Relaxed surfaces of LuSbO4 (P2/c)

Miller indices refer to the conventional cell with roughly a = 5.0 Å, b = 5.4 Å, c = 5.2 Å, beta = 96.0°. A slab's termination, or an adsorbate's site, needn't be the most stable one. Unless it was free, the lattice is the bulk crystal's, which may come from another functional.

A (11-1) slab (8 Lu, 32 O and 8 Sb atoms), relaxed in r2SCAN:
48
Lattice="6.9679 0 0 -3.2878 6.8035 0 0 0 26.9057" pbc="T T F"
O 2.39 4.741 7.699
O -0.57 4.824 7.827
O 4.839 2.379 7.92
O 0.75 1.942 8.489
Lu 2.871 2.756 8.6
Sb 1.065 5.767 8.617
O 3.062 0.416 8.673
Sb -0.737 3.155 8.916
Lu -2.307 6.46 8.918
O 2.525 6.673 9.542
O 4.619 4.379 9.763
O 0.695 4.326 9.936
O -1.11 2.462 10.818
O 2.896 2.524 10.786
O 1.208 0.229 11.02
Sb 4.401 3.699 11.62
Lu 6.062 0.408 11.678
O 0.674 6.577 11.76
O 3.017 4.982 12.012
Sb 2.575 1.049 12.124
Lu 0.941 4.322 12.102
O -1.165 4.502 12.657
O 1.068 2.238 12.903
O 4.031 2.229 12.976
O 6.225 0.361 13.929
O 2.22 0.351 14.003
O 1.165 4.892 14.249
Sb 0.713 1.541 14.782
Lu -0.941 5.071 14.803
O 3.951 4.411 14.893
O -0.674 2.817 15.146
Lu 4.194 2.181 15.228
Sb 2.567 5.694 15.286
O 2.08 2.361 15.885
O 0.392 0.066 16.12
O 4.398 0.127 16.088
O -0.695 5.067 16.97
O 2.349 5.014 17.143
O 4.443 2.72 17.364
Lu 2.307 2.933 17.988
Sb 0.737 6.238 17.99
O 0.225 2.173 18.233
Sb -1.065 3.626 18.289
Lu -2.871 6.638 18.306
O 2.537 0.648 18.417
O 5.417 0.21 18.985
O 0.57 4.569 19.079
O 4.578 4.652 19.206

A (010) slab (4 Lu, 16 O and 4 Sb atoms), relaxed in r2SCAN:
24
Lattice="5.0145 0 0 -0.4458 5.2611 0 0 0 25.3024" pbc="T T F"
O 1.32 0.289 7.621
O 3.471 2.341 7.621
Lu -0.334 3.946 8.313
Sb 2.396 1.315 8.801
O 1.125 2.809 9.372
O 3.221 5.083 9.372
O 1.404 0.203 10.333
O 3.388 2.428 10.333
Sb 2.173 3.946 10.821
Lu -0.111 1.315 11.546
O 0.943 3.162 12.062
O 3.403 4.73 12.062
O 1.166 0.531 13.24
O 3.626 2.099 13.24
Lu -0.334 3.946 13.757
Sb 2.396 1.315 14.481
O 1.181 2.833 14.969
O 3.165 5.058 14.969
O 1.348 0.179 15.931
O 3.443 2.452 15.931
Sb 2.173 3.946 16.501
Lu -0.111 1.315 16.989
O 1.097 2.92 17.681
O 3.248 4.972 17.681
